Relaxed crystal structures

Sr2Fe2O5 (P4/mmm), relaxed in r2SCAN+U:
{"group": "P4/mmm", "cell": {"a": 3.909, "c": 7.668}, "sites": [["Sr", "1a", 0, 0, 0], ["Sr", "1b", 0, 0, 0.5], ["Fe", "2h", 0.5, 0.5, 0.2442], ["O", "4i", 0, 0.5, 0.2823], ["O", "1c", 0.5, 0.5, 0]]}

Sr2Fe2O5 (Cmmm), relaxed in r2SCAN+U:
{"group": "Cmmm", "cell": {"a": 7.793, "b": 8.119, "c": 3.696}, "sites": [["Sr", "4j", 0, 0.2431, 0.5], ["Fe", "4g", 0.2423, 0, 0], ["O", "2a", 0, 0, 0], ["O", "4e", 0.25, 0.25, 0], ["O", "4h", 0.3136, 0, 0.5]]}

SrFe2O4 (I-4), relaxed in r2SCAN+U:
{"group": "I-4", "cell": {"a": 5.416, "c": 7.611}, "sites": [["Sr", "2b", 0, 0, 0.5], ["Fe", "2a", 0, 0, 0], ["Fe", "2c", 0, 0.5, 0.25], ["O", "8g", 0.1586, 0.2484, 0.1286]]}

SrFe2O4 (Cm), relaxed in r2SCAN+U:
{"group": "Cm", "cell": {"a": 9.227, "b": 5.749, "c": 5.36, "beta": 126.25}, "sites": [["Sr", "2a", 0.443, 0, 0.482], ["Fe", "2a", -0.0458, 0, -0.0367], ["Fe", "2a", 0.7151, 0, 0.2215], ["O", "4b", 0.0837, 0.2513, -0.0288], ["O", "2a", 0.7289, 0, 0.5805], ["O", "2a", 0.9373, 0, 0.2928]]}

Sr2Fe2O5 (I-42m), relaxed in r2SCAN+U:
{"group": "I-42m", "cell": {"a": 5.455, "c": 8.421}, "sites": [["Sr", "4c", 0, 0.5, 0], ["Fe", "4e", 0, 0, 0.222], ["O", "2a", 0, 0, 0], ["O", "8i", 0.2218, 0.2218, 0.3104]]}

Sr2Fe2O5 (Cmmm), relaxed in HSE06:
{"group": "Cmmm", "cell": {"a": 7.812, "b": 8.106, "c": 3.677}, "sites": [["Sr", "4j", 0, 0.2449, 0.5], ["Fe", "4g", 0.2404, 0, 0], ["O", "2a", 0, 0, 0], ["O", "4e", 0.25, 0.25, 0], ["O", "4h", 0.3134, 0, 0.5]]}
